Relaxed structures from a DFT study of W((CH3)3CN)(N(CH3)2)2 adsorbed on Si-terminated tetragonal WSi2(112)

They can include metastable forms and reference structures, such as a clean host or a free molecule. Learned potentials proposed many of the starting structures, and made any amorphous part.

A slab (C8H21N3Si80W33), relaxed in rev-vdW-DF2 with the first 64 atoms held:
145
Lattice="12.8777 0 0 -0.055 12.8776 0 0 0 27.5" pbc="T T F"
Si 3.079 3.092 6
Si 9.518 3.092 6
Si 6.285 6.311 6
Si 12.723 6.311 6
Si 3.051 9.531 6
Si 9.49 9.531 6
Si 6.257 12.75 6
Si 12.696 12.75 6
Si 5.51 2.3 6.67
Si 11.949 2.3 6.67
Si 2.277 5.519 6.67
Si 8.715 5.519 6.67
Si 5.482 8.739 6.67
Si 11.921 8.739 6.67
Si 2.249 11.958 6.67
Si 8.688 11.958 6.67
W 1.479 1.485 7.322
W 7.918 1.485 7.322
W 4.685 4.705 7.322
W 11.123 4.705 7.322
W 1.451 7.924 7.322
W 7.89 7.924 7.322
W 4.657 11.144 7.322
W 11.096 11.144 7.322
Si 3.887 0.671 7.973
Si 10.326 0.671 7.973
Si 0.654 3.89 7.973
Si 7.093 3.89 7.973
Si 3.86 7.109 7.973
Si 10.299 7.109 7.973
Si 0.626 10.329 7.973
Si 7.065 10.329 7.973
Si 3.085 3.098 8.643
Si 9.524 3.098 8.643
Si 6.29 6.317 8.643
Si 12.729 6.317 8.643
Si 3.057 9.537 8.643
Si 9.496 9.537 8.643
Si 6.263 12.756 8.643
Si 12.702 12.756 8.643
W 5.493 2.283 9.294
W 11.932 2.283 9.294
W 2.26 5.503 9.294
W 8.699 5.503 9.294
W 5.465 8.722 9.294
W 11.904 8.722 9.294
W 2.232 11.941 9.294
W 8.671 11.941 9.294
Si 1.462 1.469 9.946
Si 7.901 1.469 9.946
Si 4.668 4.688 9.946
Si 11.107 4.688 9.946
Si 1.435 7.907 9.946
Si 7.874 7.907 9.946
Si 4.64 11.127 9.946
Si 11.079 11.127 9.946
Si 3.893 0.676 10.616
Si 10.332 0.676 10.616
Si 0.66 3.896 10.616
Si 7.099 3.896 10.616
Si 3.866 7.115 10.616
Si 10.304 7.115 10.616
Si 0.632 10.335 10.616
Si 7.071 10.335 10.616
W 3.084 3.092 11.287
W 9.508 3.086 11.301
W 6.277 6.314 11.269
W 12.722 6.309 11.271
W 3.046 9.527 11.271
W 9.491 9.535 11.288
W 12.696 12.745 11.271
W 6.257 12.751 11.276
Si 5.506 2.296 11.851
Si 11.948 2.283 11.877
Si 2.276 5.517 11.881
Si 8.706 5.514 11.875
Si 5.474 8.733 11.877
Si 11.921 8.732 11.882
Si 2.248 11.944 11.879
Si 8.679 11.957 11.852
Si 7.899 1.47 12.584
Si 11.109 4.705 12.739
Si 11.079 11.132 12.738
Si 1.446 1.464 12.766
Si 4.666 4.691 12.757
Si 1.429 7.907 12.765
Si 7.852 7.906 12.768
Si 4.622 11.123 12.767
W 3.926 0.69 13.171
W 10.319 0.694 13.196
W 0.691 3.921 13.182
W 7.113 3.893 13.191
W 3.898 7.133 13.187
W 10.331 7.14 13.188
W 0.65 10.365 13.189
W 7.09 10.364 13.173
Si 3.057 3.086 13.904
Si 6.256 6.302 13.893
Si 12.712 6.317 13.885
Si 3.019 9.54 13.891
Si 9.471 9.521 13.904
Si 6.263 12.766 13.879
Si 12.638 12.76 13.898
Si 9.482 3.098 13.966
Si 5.456 2.41 14.399
Si 11.872 2.508 14.353
Si 2.265 5.642 14.395
Si 8.674 5.66 14.357
Si 11.929 8.843 14.398
Si 5.444 8.897 14.381
Si 8.755 11.945 14.404
Si 2.171 12.171 14.379
W 8.049 1.635 15.4
N 5.882 2.16 16.161
N 8.513 12.356 16.171
H 5.051 0.216 16.36
H 6.388 4.213 16.355
H 6.565 11.536 16.371
H 10.567 12.858 16.364
N 8.783 2.368 16.841
C 5.133 1.148 16.932
C 5.831 3.443 16.904
C 7.498 11.614 16.943
C 9.795 12.307 16.916
H 4.781 3.768 17.017
H 9.566 4.933 17.02
H 10.117 11.256 17.035
H 4.11 1.51 17.137
H 11.351 3.162 17.053
H 7.855 10.59 17.15
H 5.644 0.958 17.889
H 6.273 3.309 17.901
C 9.144 4.509 17.944
H 7.31 12.129 17.899
H 9.66 12.756 17.91
H 11.15 1.673 18.012
C 10.911 2.743 17.971
C 9.39 2.988 17.994
H 8.073 4.746 17.978
H 11.379 3.239 18.835
H 9.635 4.993 18.802
H 8.964 1.316 19.343
C 8.785 2.399 19.283
H 7.701 2.571 19.324
H 9.244 2.873 20.164

A slab (C8H21N3Si80W33), relaxed in rev-vdW-DF2 with the first 64 atoms held:
145
Lattice="12.8777 0 0 -0.055 12.8776 0 0 0 27.5" pbc="T T F"
Si 3.079 3.092 6
Si 9.518 3.092 6
Si 6.285 6.311 6
Si 12.723 6.311 6
Si 3.051 9.531 6
Si 9.49 9.531 6
Si 6.257 12.75 6
Si 12.696 12.75 6
Si 5.51 2.3 6.67
Si 11.949 2.3 6.67
Si 2.277 5.519 6.67
Si 8.715 5.519 6.67
Si 5.482 8.739 6.67
Si 11.921 8.739 6.67
Si 2.249 11.958 6.67
Si 8.688 11.958 6.67
W 1.479 1.485 7.322
W 7.918 1.485 7.322
W 4.685 4.705 7.322
W 11.123 4.705 7.322
W 1.451 7.924 7.322
W 7.89 7.924 7.322
W 4.657 11.144 7.322
W 11.096 11.144 7.322
Si 3.887 0.671 7.973
Si 10.326 0.671 7.973
Si 0.654 3.89 7.973
Si 7.093 3.89 7.973
Si 3.86 7.109 7.973
Si 10.299 7.109 7.973
Si 0.626 10.329 7.973
Si 7.065 10.329 7.973
Si 3.085 3.098 8.643
Si 9.524 3.098 8.643
Si 6.29 6.317 8.643
Si 12.729 6.317 8.643
Si 3.057 9.537 8.643
Si 9.496 9.537 8.643
Si 6.263 12.756 8.643
Si 12.702 12.756 8.643
W 5.493 2.283 9.294
W 11.932 2.283 9.294
W 2.26 5.503 9.294
W 8.699 5.503 9.294
W 5.465 8.722 9.294
W 11.904 8.722 9.294
W 2.232 11.941 9.294
W 8.671 11.941 9.294
Si 1.462 1.469 9.946
Si 7.901 1.469 9.946
Si 4.668 4.688 9.946
Si 11.107 4.688 9.946
Si 1.435 7.907 9.946
Si 7.874 7.907 9.946
Si 4.64 11.127 9.946
Si 11.079 11.127 9.946
Si 3.893 0.676 10.616
Si 10.332 0.676 10.616
Si 0.66 3.896 10.616
Si 7.099 3.896 10.616
Si 3.866 7.115 10.616
Si 10.304 7.115 10.616
Si 0.632 10.335 10.616
Si 7.071 10.335 10.616
W 3.083 3.087 11.29
W 9.509 3.094 11.271
W 6.278 6.315 11.274
W 12.723 6.315 11.262
W 3.047 9.527 11.267
W 9.487 9.536 11.284
W 12.702 12.74 11.262
W 6.259 12.756 11.267
Si 11.964 2.239 11.855
Si 5.516 2.296 11.866
Si 2.269 5.51 11.885
Si 8.7 5.483 11.945
Si 5.466 8.734 11.876
Si 11.932 8.738 11.876
Si 2.246 11.951 11.875
Si 8.671 11.964 11.87
Si 7.958 1.514 12.615
Si 11.09 4.792 12.616
Si 7.854 7.928 12.701
Si 11.065 11.13 12.744
Si 1.418 1.47 12.82
Si 4.67 4.675 12.776
Si 1.425 7.905 12.781
Si 4.62 11.127 12.751
W 10.329 0.638 13.18
W 3.921 0.686 13.168
W 0.649 3.93 13.174
W 7.116 3.907 13.215
W 3.9 7.126 13.192
W 10.328 7.167 13.171
W 0.655 10.365 13.181
W 7.083 10.35 13.18
Si 3.023 3.066 13.899
Si 6.251 6.293 13.889
Si 12.687 6.321 13.883
Si 3.011 9.548 13.886
Si 9.438 9.519 13.899
Si 6.26 12.746 13.862
Si 12.604 12.764 13.911
Si 11.408 2.805 14.132
Si 5.474 2.349 14.43
Si 2.238 5.627 14.38
Si 5.404 8.918 14.374
Si 11.852 8.931 14.372
Si 8.679 11.996 14.441
Si 2.128 12.199 14.36
Si 8.589 5.89 14.463
Si 9.238 3.587 14.771
W 7.9 1.562 15.164
N 5.813 2.069 16.209
N 8.509 12.335 16.233
H 4.967 0.131 16.349
N 8.892 2.796 16.345
H 10.564 12.836 16.33
H 6.353 4.111 16.435
H 6.574 11.5 16.454
C 5.047 1.05 16.943
H 10.168 11.197 16.931
C 9.829 12.249 16.897
C 5.764 3.346 16.958
H 11.446 3.486 16.95
H 4.717 3.691 17.035
C 7.523 11.558 17.001
H 4.022 1.411 17.143
H 7.884 10.525 17.162
H 9.739 5.241 17.299
H 11.164 1.798 17.452
C 10.937 2.846 17.689
C 9.419 3.112 17.683
H 5.541 0.831 17.904
H 8.122 4.857 17.942
H 9.772 12.625 17.929
H 6.162 3.209 17.973
C 9.189 4.599 18.003
H 7.353 12.028 17.983
H 8.66 1.206 18.432
H 11.354 3.08 18.681
C 8.73 2.251 18.753
H 7.712 2.61 18.956
H 9.541 4.821 19.023
H 9.291 2.292 19.698
